Relaxed surfaces of Nb4AlC2 (P63/mmc)

Miller indices refer to the conventional cell with roughly a = 3.1 Å, c = 23.8 Å. A slab's termination, or an adsorbate's site, needn't be the most stable one. Unless it was free, the lattice is the bulk crystal's, which may come from another functional.

A (0001) slab (2 Al, 4 C and 8 Nb atoms), relaxed in RPBE with the first 7 atoms held:
14
Lattice="3.1427 0 0 -1.5713 2.7216 0 0 0 36.5344" pbc="T T F"
Al 1.571 0.907 6.168
Nb 0 1.814 8.393
C 0 0 9.651
Nb 1.571 0.907 10.88
Nb 0 1.814 13.403
C 0 0 14.635
Nb 1.571 0.907 15.892
Al 0 1.814 18.146
Nb 1.571 0.907 20.4
C 0 0 21.656
Nb 0 1.814 22.886
Nb 1.571 0.907 25.425
C 0 0 26.671
Nb 0 1.814 27.878

A (0001) slab with H added as an adsorbate (8 Al, 16 C, 1 H and 32 Nb atoms), relaxed in RPBE with the first 28 atoms held:
57
Lattice="6.2853 0 0 -3.1427 5.4432 0 0 0 36.5344" pbc="T T F"
Al 1.571 0.907 6.168
Al 4.714 0.907 6.168
Al 0 3.629 6.168
Al 3.143 3.629 6.168
Nb 0 1.814 8.393
Nb 3.143 1.814 8.393
Nb -1.571 4.536 8.393
Nb 1.571 4.536 8.393
C 0 0 9.651
C 3.143 0 9.651
C -1.571 2.722 9.651
C 1.571 2.722 9.651
Nb 1.571 0.907 10.88
Nb 4.714 0.907 10.88
Nb 0 3.629 10.88
Nb 3.143 3.629 10.88
Nb 0 1.814 13.403
Nb 3.143 1.814 13.403
Nb -1.571 4.536 13.403
Nb 1.571 4.536 13.403
C 0 0 14.635
C 3.143 0 14.635
C -1.571 2.722 14.635
C 1.571 2.722 14.635
Nb 1.571 0.907 15.892
Nb 4.714 0.907 15.892
Nb 0 3.629 15.892
Nb 3.143 3.629 15.892
Al 0 1.815 18.144
Al 3.143 1.815 18.144
Al -1.571 4.536 18.144
Al 1.571 4.536 18.145
Nb 1.571 0.907 20.403
Nb 4.714 0.908 20.402
Nb 0 3.629 20.402
Nb 3.143 3.629 20.402
C 0 0 21.652
C 3.143 0 21.652
C -1.571 2.722 21.653
C 1.571 2.722 21.652
Nb -0.001 1.815 22.88
Nb 3.143 1.815 22.88
Nb -1.571 4.535 22.88
Nb 1.571 4.536 22.878
Nb 1.571 0.907 25.412
Nb 4.714 0.91 25.419
Nb -0.003 3.627 25.419
Nb 3.145 3.627 25.419
C -1.571 2.722 26.627
C 1.571 2.723 26.664
C 0.002 5.442 26.664
C 3.141 5.442 26.664
Nb -0.005 1.818 27.864
Nb 3.148 1.818 27.864
Nb -1.571 4.53 27.864
Nb 1.571 4.536 27.871
H 1.571 0.907 28.862

A (0001) slab with H added as an adsorbate (8 Al, 16 C, 1 H and 32 Nb atoms), relaxed in RPBE with the first 28 atoms held:
57
Lattice="6.2853 0 0 -3.1427 5.4432 0 0 0 36.5344" pbc="T T F"
Al 1.571 0.907 6.168
Al 4.714 0.907 6.168
Al 0 3.629 6.168
Al 3.143 3.629 6.168
Nb 0 1.814 8.393
Nb 3.143 1.814 8.393
Nb -1.571 4.536 8.393
Nb 1.571 4.536 8.393
C 0 0 9.651
C 3.143 0 9.651
C -1.571 2.722 9.651
C 1.571 2.722 9.651
Nb 1.571 0.907 10.88
Nb 4.714 0.907 10.88
Nb 0 3.629 10.88
Nb 3.143 3.629 10.88
Nb 0 1.814 13.403
Nb 3.143 1.814 13.403
Nb -1.571 4.536 13.403
Nb 1.571 4.536 13.403
C 0 0 14.635
C 3.143 0 14.635
C -1.571 2.722 14.635
C 1.571 2.722 14.635
Nb 1.571 0.907 15.892
Nb 4.714 0.907 15.892
Nb 0 3.629 15.892
Nb 3.143 3.629 15.892
Al 0.001 1.815 18.144
Al 3.142 1.815 18.144
Al -1.571 4.536 18.143
Al 1.571 4.535 18.144
Nb 1.571 0.907 20.403
Nb 4.714 0.907 20.401
Nb 0 3.629 20.403
Nb 3.143 3.629 20.403
C -0.001 0 21.653
C 3.143 0 21.653
C -1.571 2.721 21.653
C 1.571 2.722 21.652
Nb 0 1.814 22.88
Nb 3.143 1.814 22.88
Nb -1.571 4.536 22.879
Nb 1.571 4.536 22.88
Nb 1.571 0.896 25.413
Nb 4.714 0.907 25.421
Nb -0.009 3.634 25.413
Nb 3.152 3.634 25.413
C 1.571 2.722 26.61
C -1.571 2.725 26.672
C -3.14 5.442 26.672
C -0.003 5.442 26.672
Nb 0.014 1.823 27.878
Nb 3.129 1.823 27.878
Nb -1.571 4.536 27.861
Nb 1.571 4.52 27.878
H 1.571 2.722 29.007

A (0001) slab with OH added as an adsorbate (8 Al, 16 C, 1 H, 32 Nb and 1 O atoms), relaxed in RPBE with the first 28 atoms held:
58
Lattice="6.2853 0 0 -3.1427 5.4432 0 0 0 36.5344" pbc="T T F"
Al 1.571 0.907 6.168
Al 4.714 0.907 6.168
Al 0 3.629 6.168
Al 3.143 3.629 6.168
Nb 0 1.814 8.393
Nb 3.143 1.814 8.393
Nb -1.571 4.536 8.393
Nb 1.571 4.536 8.393
C 0 0 9.651
C 3.143 0 9.651
C -1.571 2.722 9.651
C 1.571 2.722 9.651
Nb 1.571 0.907 10.88
Nb 4.714 0.907 10.88
Nb 0 3.629 10.88
Nb 3.143 3.629 10.88
Nb 0 1.814 13.403
Nb 3.143 1.814 13.403
Nb -1.571 4.536 13.403
Nb 1.571 4.536 13.403
C 0 0 14.635
C 3.143 0 14.635
C -1.571 2.722 14.635
C 1.571 2.722 14.635
Nb 1.571 0.907 15.892
Nb 4.714 0.907 15.892
Nb 0 3.629 15.892
Nb 3.143 3.629 15.892
Al 0 1.814 18.142
Al 3.142 1.814 18.142
Al -1.572 4.536 18.142
Al 1.571 4.536 18.142
Nb 1.57 0.906 20.399
Nb 4.713 0.906 20.399
Nb -0.001 3.628 20.397
Nb 3.142 3.628 20.399
C -1.571 2.722 21.648
C 1.569 2.722 21.648
C -0.001 5.441 21.648
C 3.142 5.443 21.649
Nb -0.001 1.814 22.874
Nb 3.142 1.814 22.877
Nb -1.572 4.535 22.874
Nb 1.57 4.535 22.874
Nb 1.579 0.912 25.404
Nb 4.705 0.912 25.404
Nb 0 3.628 25.404
Nb 3.142 3.619 25.404
C 6.285 -0.001 26.609
C 3.142 0.005 26.66
C 1.575 2.719 26.66
C 4.709 2.719 26.66
Nb 3.142 1.814 27.847
Nb -0.001 1.808 27.875
Nb -1.577 4.539 27.875
Nb 1.576 4.539 27.875
O 0 0 29.269
H 6.285 0 30.237

A (0001) slab with OH added as an adsorbate (8 Al, 16 C, 1 H, 32 Nb and 1 O atoms), relaxed in RPBE with the first 28 atoms held:
58
Lattice="6.2853 0 0 -3.1427 5.4432 0 0 0 36.5344" pbc="T T F"
Al 1.571 0.907 6.168
Al 4.714 0.907 6.168
Al 0 3.629 6.168
Al 3.143 3.629 6.168
Nb 0 1.814 8.393
Nb 3.143 1.814 8.393
Nb -1.571 4.536 8.393
Nb 1.571 4.536 8.393
C 0 0 9.651
C 3.143 0 9.651
C -1.571 2.722 9.651
C 1.571 2.722 9.651
Nb 1.571 0.907 10.88
Nb 4.714 0.907 10.88
Nb 0 3.629 10.88
Nb 3.143 3.629 10.88
Nb 0 1.814 13.403
Nb 3.143 1.814 13.403
Nb -1.571 4.536 13.403
Nb 1.571 4.536 13.403
C 0 0 14.635
C 3.143 0 14.635
C -1.571 2.722 14.635
C 1.571 2.722 14.635
Nb 1.571 0.907 15.892
Nb 4.714 0.907 15.892
Nb 0 3.629 15.892
Nb 3.143 3.629 15.892
Al -0.001 1.814 18.142
Al 3.144 1.814 18.142
Al -1.571 4.533 18.142
Al 1.571 4.535 18.142
Nb 1.572 0.905 20.401
Nb 4.714 0.906 20.402
Nb -0.001 3.626 20.402
Nb 3.144 3.626 20.402
C 1.572 2.718 21.65
C 4.714 2.719 21.653
C -3.141 5.442 21.65
C -0.001 5.442 21.65
Nb 0.001 1.812 22.881
Nb 3.142 1.812 22.881
Nb -1.571 4.535 22.881
Nb 1.572 4.534 22.865
Nb 1.571 0.905 25.423
Nb 4.714 0.907 25.42
Nb -0.001 3.626 25.42
Nb 3.144 3.626 25.42
C 4.714 2.72 26.599
C 1.571 2.722 26.663
C 0.002 5.44 26.663
C 3.141 5.44 26.663
Nb 1.571 4.534 27.831
Nb -0.02 1.824 27.867
Nb 3.163 1.824 27.867
Nb -1.571 4.511 27.867
O 1.572 0.906 29.23
H 1.572 0.906 30.197
